Relaxed point defects in TiSi2 (P6222)

Each is one defect in a periodic cell, named by the atoms that it adds and removes. Nearby atoms may have rearranged, and its site needn't be the most stable one. Unless it was free, the lattice is the bulk crystal's, which may come from another functional.

Mo in place of one Ti atom (MoSi48Ti23), relaxed in r2SCAN:
72
Lattice="4.7079 8.1544 0 4.7079 -8.1544 0 0 0 -13.1103" pbc="T T T"
Si 4.707 -6.824 -13.103
Ti 4.711 -4.075 -13.1
Si 7.065 -2.756 -13.109
Si 2.357 -2.741 -13.109
Si 4.715 -1.327 -13.104
Mo 2.357 0.002 -13.109
Si 3.495 -4.731 -10.914
Si 5.928 -3.419 -10.913
Ti 3.534 -2.037 -10.923
Ti 8.239 -2.037 -10.928
Si 5.844 -0.656 -10.925
Si 1.126 -0.648 -10.934
Si 3.589 0.651 -10.933
Si 8.286 0.66 -10.924
Ti 1.181 2.041 -10.923
Ti 5.892 2.041 -10.928
Si 3.495 3.425 -10.925
Si 5.928 4.734 -10.924
Ti 3.534 -6.113 -8.736
Si 5.925 -4.73 -8.737
Si 3.498 -3.421 -8.737
Ti 1.184 -2.035 -8.745
Ti 5.889 -2.037 -8.736
Si 3.575 -0.658 -8.739
Si 8.278 -0.658 -8.738
Si 1.14 0.662 -8.74
Si 5.853 0.661 -8.739
Ti 3.531 2.039 -8.745
Si 5.929 3.421 -8.737
Si 3.494 4.737 -8.738
Si 4.711 -6.832 -6.551
Ti 4.711 -4.075 -6.551
Si 2.358 -2.761 -6.554
Si 7.066 -2.762 -6.554
Si 4.712 -1.319 -6.55
Ti 2.357 0.002 -6.554
Ti 7.065 0.002 -6.554
Si 4.712 1.323 -6.558
Si 2.358 2.765 -6.554
Si 7.065 2.766 -6.554
Ti 4.711 4.079 -6.556
Si 4.711 6.836 -6.557
Si 3.494 -4.733 -4.37
Si 5.929 -3.417 -4.371
Ti 3.531 -2.035 -4.362
Si 1.14 -0.658 -4.368
Si 5.853 -0.658 -4.369
Si 3.575 0.662 -4.369
Si 8.278 0.662 -4.369
Ti 1.184 2.039 -4.362
Ti 5.889 2.041 -4.372
Si 3.498 3.424 -4.371
Si 5.925 4.734 -4.371
Ti 3.534 6.117 -4.372
Ti 3.53 -6.113 -2.179
Si 5.928 -4.73 -2.184
Si 3.495 -3.421 -2.183
Ti 1.181 -2.037 -2.185
Ti 5.892 -2.037 -2.179
Si 8.286 -0.656 -2.183
Si 3.589 -0.648 -2.175
Si 1.126 0.652 -2.175
Si 5.844 0.66 -2.183
Ti 3.534 2.041 -2.185
Si 5.928 3.423 -2.194
Si 3.495 4.735 -2.194
Ti 7.065 0.002 0.001
Si 4.715 1.331 -0.004
Si 2.357 2.744 0.001
Si 7.065 2.76 0.001
Ti 4.711 4.079 -0.007
Si 4.707 6.828 -0.004
